Relaxed structures: amorphous As25Si20Ge15S40

A learned potential made each cell by melting and quenching, and set its density. DFT then relaxed only the atoms.

A cell of the glass (20 As, 12 Ge, 32 S and 16 Si atoms), relaxed in r2SCAN-D3:
80
Lattice="13.068 0 0 0 13.068 0 0 0 13.068" pbc="T T T"
S 9.708 0.405 0.093
S 0.652 4.079 0.057
S 7.73 5.516 0.078
S 6.081 0.649 0.318
Ge 11.865 8.028 0.761
S 3.631 10.967 0.986
S 4.854 4.576 1.282
As 1.38 7.939 1.326
Si 1.611 10.273 1.348
S 12.889 0.904 1.602
Si 6.572 5.723 1.85
S 11.197 5.929 1.959
S 8.901 8.345 2.134
Si 9.701 0.451 2.238
S 5.584 7.545 2.527
As 11.298 2.202 2.557
S 6.607 10.717 2.941
Si 9.567 6.557 3.115
S 10.086 11.59 3.113
S 7.804 0.855 3.159
S 0.927 11.201 3.196
S 7.911 5.136 3.424
Si 7.205 8.686 3.361
As 3.024 1.053 3.669
As 0.699 4.231 3.659
As 0.674 7.706 3.662
Si 8.108 11.93 3.874
As 4.567 2.872 4.394
Si 1.595 9.685 4.533
As 2.118 5.96 4.615
Ge 1.152 2.138 4.94
As 11.792 1.679 4.955
S 3.735 9.867 5.021
S 9.984 7.003 5.174
As 11.909 4.155 5.27
Ge 4.485 13.045 5.315
Ge 8.22 8.391 5.618
As 6.236 1.705 5.909
S 7.936 11.906 5.971
Ge 9.697 10.393 6.294
S 0.824 10.282 6.471
Ge 3.745 3.546 6.648
As 4.69 5.831 6.735
Ge 0.804 6.612 6.716
Si 2.886 10.618 6.826
As 1.63 2.561 7.342
S 3.507 12.545 7.343
As 13.045 4.361 7.484
S 5.261 2.319 7.848
Si 7.316 7.618 7.801
Si 2.899 6.689 8
As 6.482 5.466 8.385
As 3.546 8.996 8.509
S 10.981 7.193 8.592
S 9.35 10.362 8.818
S 6.844 12.883 8.963
Si 9.192 8.154 9.112
As 5.965 9.186 9.072
Si 7.467 11.051 9.738
As 2.782 6.063 10.296
As 7.806 1.378 10.354
Ge 5.233 5.932 10.517
Ge 3.27 1.458 10.619
Si 10.842 6.563 10.707
S 3.563 12.164 10.719
Ge 12.951 4.012 10.8
As 2.995 8.476 10.924
S 10.583 4.522 10.976
S 12.685 1.612 11.103
S 9.018 7.704 11.161
As 5.5 8.264 11.321
Ge 5.681 1.987 11.558
S 12.553 7.318 11.664
S 7.702 10.962 11.827
Si 7.782 0.025 12.316
Ge 5.948 4.371 12.353
Si 2.628 12.135 12.586
S 0.686 11.263 12.74
S 2.61 1.232 12.998
Si 0.476 2.025 12.951

A cell of the glass (20 As, 12 Ge, 32 S and 16 Si atoms), relaxed in r2SCAN-D3:
80
Lattice="13.068 0 0 0 13.068 0 0 0 13.068" pbc="T T T"
Ge 11.92 9.508 0.144
S 2.834 11.41 0.131
As 9.717 8.416 0.533
S 5.095 0.929 0.614
Ge 11.317 11.907 0.625
Ge 0.951 8.138 0.781
Ge 13.042 4.231 0.918
S 3.718 6.138 0.945
Ge 8.612 3.475 1.022
Si 5.069 7.747 1.083
As 2.135 3.179 1.188
As 8.055 10.016 1.549
S 6.88 6.761 1.575
Ge 5.506 4.852 1.764
As 11.161 2.816 1.9
As 12.585 6.418 1.854
As 9.171 12.192 1.898
As 12.406 0.641 2.248
As 4.518 9.519 2.574
S 0.55 10.343 3.05
Ge 1.604 1.596 3.054
Ge 2.207 8.768 3.233
As 0.868 6.725 3.869
S 2.675 5.308 4.017
As 10.15 11.21 3.965
Si 11.285 3.624 4.149
S 6.531 11.825 4.253
S 10.633 5.652 4.351
As 11.726 13.019 4.531
As 5.258 8.338 4.64
S 0.275 2.924 4.672
Si 0.442 11.433 4.858
S 2.334 12.348 5.293
Si 8.336 11.838 5.424
Si 1.758 4.281 5.602
As 3.028 8.519 5.628
S 10.105 2.783 5.695
Si 6.101 10.292 5.689
Si 9.552 4.836 6.029
S 7.436 5.111 6.1
S 12.802 10.12 6.411
S 8.081 9.963 6.506
Si 3.026 10.703 6.507
S 3.016 2.963 6.682
S 8.209 0.296 6.85
S 0.797 5.308 7.16
S 4.946 11.037 7.353
S 10.062 5.759 7.878
Si 1.237 10.398 7.934
Si 7.918 5.681 8.112
Si 1.738 3.694 8.263
S 10.708 12.238 8.508
S 6.895 7.46 8.659
S 1.59 8.446 8.727
Ge 8.401 11.897 8.697
S 0.269 2.349 8.991
S 0.846 11.975 9.343
S 7.373 4.08 9.413
As 6.163 0.868 10.027
S 2.778 4.243 10.021
Si 11.886 11.602 10.141
As 4.038 12.959 10.142
Si 1.298 9.018 10.763
As 11.991 9.357 10.789
Ge 7.061 7.381 10.932
Ge 1.09 3.05 10.96
Ge 3.3 10.489 11.151
Si 7.458 5.001 11.347
As 8.851 9.059 11.377
S 11.292 12.976 11.707
S 12.51 4.288 11.812
S 1.542 7.221 11.829
As 5.321 8.855 12.008
Si 6.434 1.713 12.185
Si 3.508 0.225 12.424
S 5.87 3.91 12.356
S 9.28 4.977 12.373
As 7.112 10.573 12.367
As 1.436 1.409 12.709
S 8.459 1.587 12.722

A cell of the glass (20 As, 12 Ge, 32 S and 16 Si atoms), relaxed in r2SCAN-D3:
80
Lattice="13.068 0 0 0 13.068 0 0 0 13.068" pbc="T T T"
As 11.324 3.297 0.033
Si 11.901 6.969 0.047
As 2.129 8.721 0.747
Si 5.033 9.617 0.981
As 5.222 1.896 1.264
Ge 9.084 3.649 1.308
Ge 7.662 7.485 1.251
S 10.695 8.321 1.251
As 0.672 6.292 1.374
S 6.43 11.128 1.644
Ge 12.913 4.006 1.809
As 8.874 1.276 1.917
Ge 4.48 5.991 2.108
As 2.144 2.95 2.226
As 3.756 8.357 2.535
S 6.631 5.887 2.604
S 12.212 0.303 2.858
As 3.808 1.038 2.98
S 9.782 4.899 3.054
Si 10.651 1.668 3.465
As 3.189 4.616 3.742
Si 7.016 10.956 3.686
As 11.591 3.842 3.872
S 9.083 10.484 3.904
Si 7.783 1.335 4.037
S 6.719 3.163 4.313
S 1.399 11.257 4.403
Si 4.6 2.766 4.457
S 6.457 12.809 4.637
Si 13.03 12.799 4.726
S 6.199 9.407 4.903
S 12.597 8.364 5.099
S 9.55 1.291 5.28
S 8.986 7.178 5.419
Si 8.282 9.184 5.415
S 0.841 1.447 5.708
Si 0.08 10.293 5.791
S 11.628 11.78 5.936
Ge 3.241 0.378 6.302
S 4.224 2.485 6.525
Ge 1.434 4.419 6.992
Si 0.095 7.919 7.13
S 8.778 9.694 7.43
S 1.747 6.72 7.504
Si 9.463 7.655 7.459
As 12.627 1.538 7.696
As 7.084 4.786 7.739
S 0.749 9.865 7.749
As 12.102 3.909 7.883
S 11.433 7.24 8.222
S 7.198 0.941 8.291
S 2.773 13.013 8.53
Si 1.486 1.509 9.109
As 8.625 6.121 9.099
Si 7.354 2.9 9.189
As 2.477 3.668 9.299
As 6.208 6.4 9.367
S 10.289 12.334 9.397
Si 8.706 0.628 9.77
As 0.329 4.704 9.854
S 9.354 2.647 9.988
S 5.958 2.897 10.779
S 0.521 0.906 10.946
S 9.167 9.462 11.238
Si 9.586 11.554 11.259
Ge 3.874 8.476 11.428
Ge 6.249 5.016 11.466
S 12.497 8.436 11.631
S 7.919 12.817 11.572
Ge 0.487 3.031 11.67
As 10.708 5.318 11.861
As 2.152 6.569 12.247
Si 10.874 9.474 12.535
S 5.97 8.297 12.635
S 3.839 1.129 12.731
As 3.351 10.581 12.683
S 11.089 11.566 12.793
Ge 2.787 3.102 12.894
Ge 4.122 5.187 12.856
Ge 8.35 5.487 12.863

A cell of the glass (20 As, 12 Ge, 32 S and 16 Si atoms), relaxed in r2SCAN-D3:
80
Lattice="13.068 0 0 0 13.068 0 0 0 13.068" pbc="T T T"
S 5.428 8.442 0.233
As 13.03 8.895 0.242
Si 0.401 2.384 0.421
Si 5.671 4.703 0.402
As 4.767 2.58 0.611
As 9.289 8.919 0.55
Si 3.65 7.287 0.777
Si 11.216 10.23 0.949
S 4.844 11.774 1.032
S 7.609 5.199 1.13
As 10.302 6.875 1.577
S 1.454 3.734 1.704
S 0.063 0.784 1.84
Si 4.666 9.78 1.759
S 4.546 5.779 2.029
S 2.842 8.755 2.136
Ge 6.754 7.041 2.166
As 12.64 7.382 2.164
S 8.317 12.017 2.379
S 8.611 2.506 2.473
Si 6.204 11.892 2.697
S 11.611 10.863 2.948
Si 0.974 2.199 3.109
Si 8.026 0.728 3.489
S 5.732 10.01 3.589
S 5.912 0.578 3.822
As 11.811 8.871 4.03
S 2.681 1.701 4.333
Si 8.68 3.132 4.528
S 12.787 2.881 4.679
S 2.433 5.169 4.882
S 10.068 4.612 5.136
S 8.04 7.524 5.102
As 0.907 9.52 5.113
S 6.875 4.103 5.181
S 9 1.17 5.344
Si 1.691 3.238 5.421
Si 8.289 5.55 5.864
S 12.624 6.27 6.676
Si 1.574 5.549 6.793
Si 0.638 8.082 7.02
Si 0.41 10.839 7.044
Si 7.746 7.958 7.181
S 12.17 12.495 7.234
S 2.501 11.256 7.294
S 1.698 3.518 7.541
As 6.345 12.377 7.474
S 5.802 8.633 7.687
S 2.47 7.193 7.751
S 8.912 9.616 7.824
S 8.23 6.012 7.949
S 12.781 9.355 8.441
Si 6.951 10.308 8.425
As 8.314 0.274 8.598
As 7.248 2.451 9.107
As 11.082 1.985 9.441
Ge 2.76 11.56 9.517
Ge 11.991 12.714 9.513
Ge 5.087 12.334 9.603
As 12.909 3.461 10.307
Ge 5.433 1.515 10.519
Ge 3.553 5.407 10.683
S 2.704 9.644 10.712
As 6.527 10.641 10.734
Ge 10.398 11.234 10.902
As 8.219 12.379 10.886
Ge 0.994 12.553 10.878
As 9.948 8.769 11.185
Ge 1.411 1.848 11.401
As 8.06 3.132 11.372
As 12.121 7.635 11.428
Ge 3.632 2.95 11.472
S 5.668 5.671 11.589
As 10.126 1.846 11.735
Ge 10.421 5.942 12.328
As 11.703 3.669 12.463
S 2.307 6.503 12.495
As 6.717 1.406 12.625
Ge 1.87 10.745 12.552
S 11.095 12.043 12.938

A cell of the glass (20 As, 12 Ge, 32 S and 16 Si atoms), relaxed in r2SCAN-D3:
80
Lattice="13.068 0 0 0 13.068 0 0 0 13.068" pbc="T T T"
As 1.248 12.699 0.03
As 6.887 8.938 0.221
S 8.911 11.873 0.283
S 3.445 2.332 0.468
As 12.896 10.705 0.55
Si 7.864 5 0.642
Si 1.687 9.212 0.742
As 3.888 10.045 0.68
As 11.347 1.215 0.838
Ge 10.949 7.544 1.034
As 0.444 4.558 1.08
Ge 6.869 11.215 1.248
Ge 11.287 3.634 1.415
Ge 4.856 3.935 1.392
As 5.013 7.961 1.445
As 7.205 2.895 1.45
Si 1.75 2.685 1.719
As 8.694 8.333 1.859
As 0.376 0.741 2.08
S 1.37 7.927 2.461
As 7.595 6.276 2.598
S 4.268 12.896 2.968
S 10.084 3.475 3.277
S 11.179 6.843 3.291
S 7.271 11.323 3.494
S 4.627 3.735 3.674
Si 9.572 5.518 3.726
Si 2.58 3.256 3.816
Si 2.018 9.093 4.124
S 4.111 9.355 4.157
S 1.442 11.175 4.187
Si 3.545 11.406 4.347
Si 5.892 12.709 4.356
S 1.37 4.867 4.574
S 7.065 1.282 5.053
S 2.053 1.749 5.263
S 6.774 8.091 5.458
S 1.142 8.142 5.817
Si 0.859 3.358 5.995
As 9.014 5.141 6.017
S 4.682 12.059 6.027
S 11.861 3.071 6.115
Ge 11.489 5.299 6.544
S 4.055 5.989 6.45
As 8.497 7.448 6.807
Si 7.685 0.372 6.902
Si 5.484 7.48 7.035
S 9.784 0.723 7.115
Si 2.675 7.448 7.142
S 7.732 11.282 7.133
S 11.191 10.375 7.319
S 4.084 8.919 7.791
Si 9.685 11.792 7.847
S 1.707 3.563 7.936
S 6.976 6.901 8.44
As 6.225 1.235 8.545
S 1.395 7.056 8.814
As 7.628 3.19 9.107
Si 0.765 5.036 9.119
S 11.64 5.182 9.206
Si 11.479 10.389 9.441
S 0.426 10.884 9.926
S 9.924 11.762 9.962
Ge 6.493 12.4 10.188
S 4.581 11.406 10.256
As 9.317 2.17 10.64
S 11.248 8.687 10.7
As 5.869 3.69 10.797
S 1.665 4.557 10.961
Ge 10.953 4.01 11.11
Ge 4.731 9.293 11.479
Si 13.032 9.544 11.556
As 12.638 0.966 11.789
As 6.571 5.796 11.883
Ge 0.122 3.349 12.029
S 1.353 8.008 12.039
Ge 7.345 2.31 12.186
Ge 7.116 12.899 12.552
Ge 4.315 5.994 12.994
As 10.126 5.304 13.059

A cell of the glass (20 As, 12 Ge, 32 S and 16 Si atoms), relaxed in r2SCAN-D3:
80
Lattice="13.068 0 0 0 13.068 0 0 0 13.068" pbc="T T T"
S 0.402 6.363 0.221
Si 11.477 2.099 0.738
S 4.213 3.62 0.927
S 5.761 7.31 0.874
S 7.826 9.862 1.053
As 0.399 3.194 1.42
S 7.381 4.183 1.676
Si 9.389 3.499 1.825
S 6.385 0.723 1.903
Si 6.016 9.145 1.942
S 4.419 10.582 1.925
Si 5.811 2.758 2.05
Si 0.844 7.22 2.116
S 12.681 8.953 2.089
S 10.093 1.557 2.332
S 2.886 7.386 2.44
S 10.329 5.033 3.002
As 0.761 1.355 3.079
Si 12.328 4.249 3.213
Ge 2.854 5.336 3.655
S 0.348 6.008 3.917
S 6.093 8.804 4.047
Si 4.509 10.243 4.039
Si 6.275 0.986 4.056
S 5.102 2.782 4.064
Ge 1.371 11.454 4.168
As 12.406 2.498 4.823
S 7.997 1.623 5.049
As 1.823 2.509 4.969
S 2.817 9.745 5.133
S 12.328 11.045 5.113
As 5.37 12.184 5.242
S 3.99 6.25 5.512
Ge 9.264 12.856 5.582
Ge 1.905 0.172 5.986
As 7.375 11.134 6.146
Ge 11.616 4.41 6.563
Si 12.507 11.372 7.195
S 9.795 3.174 7.256
Si 3.437 5.388 7.321
As 3.829 12.253 7.314
S 0.291 0.218 7.584
S 3.762 3.269 7.72
As 1.183 6.103 7.753
S 0.573 9.64 7.836
Ge 9.343 13.01 8.149
As 0.282 3.833 8.246
S 10.791 11.275 8.497
As 7.131 11.796 8.503
As 5.465 0.563 8.615
S 4.817 6.069 8.847
As 10.81 7.588 8.853
As 3.831 9.473 9.044
Si 9.941 3.292 9.331
Si 4.339 4.143 9.587
Si 12.861 8.65 9.587
As 2.643 11.496 9.769
Ge 6.028 10.044 9.986
S 9.523 1.293 10.138
S 8.669 4.839 10.065
As 1.219 6.863 10.112
As 12.034 3.936 10.309
Ge 12.05 1.166 10.508
Si 10.507 5.9 10.506
As 7.264 8.011 10.46
As 9.541 8.977 10.489
Si 4.482 12.654 10.641
S 5.872 3.21 10.756
S 2.736 3.991 11.011
As 3.176 8.095 11.003
As 12.734 10.038 11.48
S 5.906 11.472 11.709
Si 4.195 2.82 12.019
Ge 2.136 10.193 11.979
S 3.682 0.787 12.249
Ge 10.012 7.364 12.356
S 12.022 0.408 12.685
S 10.193 3.552 12.903
Ge 7.624 7.977 12.891
Ge 12.201 8.249 13.061
